Relaxed surfaces of GaFe7Co4 (P4/mmm)

Miller indices refer to the conventional cell with roughly a = 2.9 Å, c = 16.8 Å. A slab's termination, or an adsorbate's site, needn't be the most stable one. Unless it was free, the lattice is the bulk crystal's, which may come from another functional.

A (001) slab (16 Co, 28 Fe and 4 Ga atoms), relaxed in r2SCAN:
48
Lattice="2.8508 0 0 0 5.7016 0 0 0 48.6004" pbc="T T F"
Ga 0 0 7.292
Fe 1.425 1.624 8.566
Fe 1.425 4.078 8.566
Fe 0 0 10.023
Fe 0 2.851 10.103
Co 1.425 1.408 11.474
Co 1.425 4.293 11.474
Fe 0 0 12.882
Fe 0 2.851 12.875
Co 1.425 1.426 14.292
Co 1.425 4.275 14.292
Fe 0 0 15.703
Fe 0 2.851 15.703
Co 1.425 1.426 17.11
Co 1.425 4.276 17.11
Fe 0 0 18.53
Fe 0 2.851 18.53
Co 1.425 1.425 19.917
Co 1.425 4.276 19.917
Fe 0 0 21.347
Fe 0 2.851 21.35
Fe 1.425 1.421 22.764
Fe 1.425 4.28 22.764
Ga 0 0 24.305
Ga 0 2.851 24.296
Fe 1.425 1.429 25.836
Fe 1.425 4.272 25.836
Fe 0 0 27.25
Fe 0 2.851 27.253
Co 1.425 1.425 28.683
Co 1.425 4.276 28.683
Fe 0 0 30.07
Fe 0 2.851 30.071
Co 1.425 1.425 31.491
Co 1.425 4.277 31.491
Fe 0 0 32.898
Fe 0 2.851 32.898
Co 1.425 1.424 34.309
Co 1.425 4.277 34.309
Fe 0 0 35.725
Fe 0 2.851 35.718
Co 1.425 1.443 37.126
Co 1.425 4.259 37.126
Fe 0 0 38.497
Fe 0 2.851 38.577
Fe 1.425 1.227 40.034
Fe 1.425 4.474 40.034
Ga 0 2.851 41.308

A (001) slab with H added as an adsorbate (32 Co, 56 Fe, 8 Ga and 1 H atoms, net moment 0.1 μB), relaxed in r2SCAN with the first 86 atoms held:
97
Lattice="5.7016 0 0 0 5.7016 0 0 0 48.6004" pbc="T T F"
Ga 0 0 6.042
Ga 2.851 0 6.042
Fe 1.425 1.624 7.316
Fe 4.276 1.624 7.316
Fe 1.425 4.078 7.316
Fe 4.276 4.078 7.316
Fe 0 0 8.773
Fe 2.851 0 8.773
Fe 0 2.851 8.853
Fe 2.851 2.851 8.853
Co 1.425 1.408 10.224
Co 4.276 1.408 10.224
Co 1.425 4.293 10.224
Co 4.276 4.293 10.224
Fe 0 0 11.632
Fe 2.851 0 11.632
Fe 0 2.851 11.625
Fe 2.851 2.851 11.625
Co 1.425 1.426 13.042
Co 4.276 1.426 13.042
Co 1.425 4.275 13.042
Co 4.276 4.275 13.042
Fe 0 0 14.453
Fe 2.851 0 14.453
Fe 0 2.851 14.453
Fe 2.851 2.851 14.453
Co 1.425 1.426 15.86
Co 4.276 1.426 15.86
Co 1.425 4.276 15.86
Co 4.276 4.276 15.86
Fe 0 0 17.28
Fe 2.851 0 17.28
Fe 0 2.851 17.28
Fe 2.851 2.851 17.28
Co 1.425 1.425 18.667
Co 4.276 1.425 18.667
Co 1.425 4.276 18.667
Co 4.276 4.276 18.667
Fe 0 0 20.097
Fe 2.851 0 20.097
Fe 0 2.851 20.1
Fe 2.851 2.851 20.1
Fe 1.425 1.421 21.514
Fe 4.276 1.421 21.514
Fe 1.425 4.28 21.514
Fe 4.276 4.28 21.514
Ga 0 2.851 23.046
Ga 2.851 2.851 23.046
Ga 0 0 23.055
Ga 2.851 0 23.055
Fe 1.425 1.429 24.586
Fe 4.276 1.429 24.586
Fe 1.425 4.272 24.586
Fe 4.276 4.272 24.586
Fe 0 0 26
Fe 2.851 0 26
Fe 0 2.851 26.003
Fe 2.851 2.851 26.003
Co 1.425 1.425 27.433
Co 4.276 1.425 27.433
Co 1.425 4.276 27.433
Co 4.276 4.276 27.433
Fe 0 0 28.82
Fe 2.851 0 28.82
Fe 0 2.851 28.821
Fe 2.851 2.851 28.821
Co 1.425 1.425 30.241
Co 4.276 1.425 30.241
Co 1.425 4.277 30.241
Co 4.276 4.277 30.241
Fe 0 0 31.648
Fe 2.851 0 31.648
Fe 0 2.851 31.648
Fe 2.851 2.851 31.648
Co 1.425 1.424 33.059
Co 4.276 1.424 33.059
Co 1.425 4.277 33.059
Co 4.276 4.277 33.059
Fe 0 0 34.475
Fe 2.851 0 34.475
Fe 0 2.851 34.468
Fe 2.851 2.851 34.468
Co 1.425 1.443 35.876
Co 4.276 1.443 35.876
Co 1.425 4.259 35.876
Co 4.276 4.259 35.876
Fe 0 0 37.245
Fe 2.851 0 37.239
Fe 0 2.851 37.319
Fe 2.851 2.851 37.324
Fe 1.439 1.233 38.791
Fe 4.263 1.233 38.791
Fe 1.439 4.469 38.791
Fe 4.263 4.469 38.791
H 0 0 39.081
Ga 0 2.851 40.052
Ga 2.851 2.851 40.061

A (001) slab with H added as an adsorbate (32 Co, 56 Fe, 8 Ga and 1 H atoms, net moment 0.1 μB), relaxed in r2SCAN with the first 86 atoms held:
97
Lattice="5.7016 0 0 0 5.7016 0 0 0 48.6004" pbc="T T F"
Ga 0 0 6.042
Ga 2.851 0 6.042
Fe 1.425 1.624 7.316
Fe 4.276 1.624 7.316
Fe 1.425 4.078 7.316
Fe 4.276 4.078 7.316
Fe 0 0 8.773
Fe 2.851 0 8.773
Fe 0 2.851 8.853
Fe 2.851 2.851 8.853
Co 1.425 1.408 10.224
Co 4.276 1.408 10.224
Co 1.425 4.293 10.224
Co 4.276 4.293 10.224
Fe 0 0 11.632
Fe 2.851 0 11.632
Fe 0 2.851 11.625
Fe 2.851 2.851 11.625
Co 1.425 1.426 13.042
Co 4.276 1.426 13.042
Co 1.425 4.275 13.042
Co 4.276 4.275 13.042
Fe 0 0 14.453
Fe 2.851 0 14.453
Fe 0 2.851 14.453
Fe 2.851 2.851 14.453
Co 1.425 1.426 15.86
Co 4.276 1.426 15.86
Co 1.425 4.276 15.86
Co 4.276 4.276 15.86
Fe 0 0 17.28
Fe 2.851 0 17.28
Fe 0 2.851 17.28
Fe 2.851 2.851 17.28
Co 1.425 1.425 18.667
Co 4.276 1.425 18.667
Co 1.425 4.276 18.667
Co 4.276 4.276 18.667
Fe 0 0 20.097
Fe 2.851 0 20.097
Fe 0 2.851 20.1
Fe 2.851 2.851 20.1
Fe 1.425 1.421 21.514
Fe 4.276 1.421 21.514
Fe 1.425 4.28 21.514
Fe 4.276 4.28 21.514
Ga 0 2.851 23.046
Ga 2.851 2.851 23.046
Ga 0 0 23.055
Ga 2.851 0 23.055
Fe 1.425 1.429 24.586
Fe 4.276 1.429 24.586
Fe 1.425 4.272 24.586
Fe 4.276 4.272 24.586
Fe 0 0 26
Fe 2.851 0 26
Fe 0 2.851 26.003
Fe 2.851 2.851 26.003
Co 1.425 1.425 27.433
Co 4.276 1.425 27.433
Co 1.425 4.276 27.433
Co 4.276 4.276 27.433
Fe 0 0 28.82
Fe 2.851 0 28.82
Fe 0 2.851 28.821
Fe 2.851 2.851 28.821
Co 1.425 1.425 30.241
Co 4.276 1.425 30.241
Co 1.425 4.277 30.241
Co 4.276 4.277 30.241
Fe 0 0 31.648
Fe 2.851 0 31.648
Fe 0 2.851 31.648
Fe 2.851 2.851 31.648
Co 1.425 1.424 33.059
Co 4.276 1.424 33.059
Co 1.425 4.277 33.059
Co 4.276 4.277 33.059
Fe 0 0 34.475
Fe 2.851 0 34.475
Fe 0 2.851 34.468
Fe 2.851 2.851 34.468
Co 1.425 1.443 35.876
Co 4.276 1.443 35.876
Co 1.425 4.259 35.876
Co 4.276 4.259 35.876
Fe 0.006 0 37.241
Fe 2.845 0 37.241
Fe 0.003 2.851 37.319
Fe 2.848 2.851 37.319
Fe 4.276 1.233 38.74
Fe 4.276 4.468 38.74
Fe 1.425 1.234 38.834
Fe 1.425 4.467 38.834
H 1.425 0 39.964
Ga 2.877 2.851 40.044
Ga 5.675 2.851 40.044

A (001) slab with N added as an adsorbate (32 Co, 56 Fe, 8 Ga and 1 N atoms, net moment 0.2 μB), relaxed in r2SCAN with the first 86 atoms held:
97
Lattice="5.7016 0 0 0 5.7016 0 0 0 48.6004" pbc="T T F"
Ga 0 0 6.042
Ga 2.851 0 6.042
Fe 1.425 1.624 7.316
Fe 4.276 1.624 7.316
Fe 1.425 4.078 7.316
Fe 4.276 4.078 7.316
Fe 0 0 8.773
Fe 2.851 0 8.773
Fe 0 2.851 8.853
Fe 2.851 2.851 8.853
Co 1.425 1.408 10.224
Co 4.276 1.408 10.224
Co 1.425 4.293 10.224
Co 4.276 4.293 10.224
Fe 0 0 11.632
Fe 2.851 0 11.632
Fe 0 2.851 11.625
Fe 2.851 2.851 11.625
Co 1.425 1.426 13.042
Co 4.276 1.426 13.042
Co 1.425 4.275 13.042
Co 4.276 4.275 13.042
Fe 0 0 14.453
Fe 2.851 0 14.453
Fe 0 2.851 14.453
Fe 2.851 2.851 14.453
Co 1.425 1.426 15.86
Co 4.276 1.426 15.86
Co 1.425 4.276 15.86
Co 4.276 4.276 15.86
Fe 0 0 17.28
Fe 2.851 0 17.28
Fe 0 2.851 17.28
Fe 2.851 2.851 17.28
Co 1.425 1.425 18.667
Co 4.276 1.425 18.667
Co 1.425 4.276 18.667
Co 4.276 4.276 18.667
Fe 0 0 20.097
Fe 2.851 0 20.097
Fe 0 2.851 20.1
Fe 2.851 2.851 20.1
Fe 1.425 1.421 21.514
Fe 4.276 1.421 21.514
Fe 1.425 4.28 21.514
Fe 4.276 4.28 21.514
Ga 0 2.851 23.046
Ga 2.851 2.851 23.046
Ga 0 0 23.055
Ga 2.851 0 23.055
Fe 1.425 1.429 24.586
Fe 4.276 1.429 24.586
Fe 1.425 4.272 24.586
Fe 4.276 4.272 24.586
Fe 0 0 26
Fe 2.851 0 26
Fe 0 2.851 26.003
Fe 2.851 2.851 26.003
Co 1.425 1.425 27.433
Co 4.276 1.425 27.433
Co 1.425 4.276 27.433
Co 4.276 4.276 27.433
Fe 0 0 28.82
Fe 2.851 0 28.82
Fe 0 2.851 28.821
Fe 2.851 2.851 28.821
Co 1.425 1.425 30.241
Co 4.276 1.425 30.241
Co 1.425 4.277 30.241
Co 4.276 4.277 30.241
Fe 0 0 31.648
Fe 2.851 0 31.648
Fe 0 2.851 31.648
Fe 2.851 2.851 31.648
Co 1.425 1.424 33.059
Co 4.276 1.424 33.059
Co 1.425 4.277 33.059
Co 4.276 4.277 33.059
Fe 0 0 34.475
Fe 2.851 0 34.475
Fe 0 2.851 34.468
Fe 2.851 2.851 34.468
Co 1.425 1.443 35.876
Co 4.276 1.443 35.876
Co 1.425 4.259 35.876
Co 4.276 4.259 35.876
Fe 0 0 37.173
Fe 2.851 0 37.273
Fe 0 2.851 37.331
Fe 2.851 2.851 37.351
Fe 1.398 1.281 38.78
Fe 4.303 1.281 38.78
Fe 1.398 4.42 38.78
Fe 4.303 4.42 38.78
N 0 0 39.183
Ga 2.851 2.851 40.075
Ga 0 2.851 40.165

A (001) slab (32 Co, 56 Fe and 8 Ga atoms), relaxed in r2SCAN with the first 86 atoms held:
96
Lattice="5.7016 0 0 0 5.7016 0 0 0 48.6004" pbc="T T F"
Ga 0 0 6.042
Ga 2.851 0 6.042
Fe 1.425 1.624 7.316
Fe 4.276 1.624 7.316
Fe 1.425 4.078 7.316
Fe 4.276 4.078 7.316
Fe 0 0 8.773
Fe 2.851 0 8.773
Fe 0 2.851 8.853
Fe 2.851 2.851 8.853
Co 1.425 1.408 10.224
Co 4.276 1.408 10.224
Co 1.425 4.293 10.224
Co 4.276 4.293 10.224
Fe 0 0 11.632
Fe 2.851 0 11.632
Fe 0 2.851 11.625
Fe 2.851 2.851 11.625
Co 1.425 1.426 13.042
Co 4.276 1.426 13.042
Co 1.425 4.275 13.042
Co 4.276 4.275 13.042
Fe 0 0 14.453
Fe 2.851 0 14.453
Fe 0 2.851 14.453
Fe 2.851 2.851 14.453
Co 1.425 1.426 15.86
Co 4.276 1.426 15.86
Co 1.425 4.276 15.86
Co 4.276 4.276 15.86
Fe 0 0 17.28
Fe 2.851 0 17.28
Fe 0 2.851 17.28
Fe 2.851 2.851 17.28
Co 1.425 1.425 18.667
Co 4.276 1.425 18.667
Co 1.425 4.276 18.667
Co 4.276 4.276 18.667
Fe 0 0 20.097
Fe 2.851 0 20.097
Fe 0 2.851 20.1
Fe 2.851 2.851 20.1
Fe 1.425 1.421 21.514
Fe 4.276 1.421 21.514
Fe 1.425 4.28 21.514
Fe 4.276 4.28 21.514
Ga 0 2.851 23.046
Ga 2.851 2.851 23.046
Ga 0 0 23.055
Ga 2.851 0 23.055
Fe 1.425 1.429 24.586
Fe 4.276 1.429 24.586
Fe 1.425 4.272 24.586
Fe 4.276 4.272 24.586
Fe 0 0 26
Fe 2.851 0 26
Fe 0 2.851 26.003
Fe 2.851 2.851 26.003
Co 1.425 1.425 27.433
Co 4.276 1.425 27.433
Co 1.425 4.276 27.433
Co 4.276 4.276 27.433
Fe 0 0 28.82
Fe 2.851 0 28.82
Fe 0 2.851 28.821
Fe 2.851 2.851 28.821
Co 1.425 1.425 30.241
Co 4.276 1.425 30.241
Co 1.425 4.277 30.241
Co 4.276 4.277 30.241
Fe 0 0 31.648
Fe 2.851 0 31.648
Fe 0 2.851 31.648
Fe 2.851 2.851 31.648
Co 1.425 1.424 33.059
Co 4.276 1.424 33.059
Co 1.425 4.277 33.059
Co 4.276 4.277 33.059
Fe 0 0 34.475
Fe 2.851 0 34.475
Fe 0 2.851 34.468
Fe 2.851 2.851 34.468
Co 1.425 1.443 35.876
Co 4.276 1.443 35.876
Co 1.425 4.259 35.876
Co 4.276 4.259 35.876
Fe 0 0 37.249
Fe 2.851 0 37.25
Fe 0 2.851 37.33
Fe 2.851 2.851 37.33
Fe 1.425 1.228 38.786
Fe 4.277 1.228 38.786
Fe 1.425 4.474 38.786
Fe 4.277 4.474 38.786
Ga 0 2.851 40.055
Ga 2.851 2.851 40.054
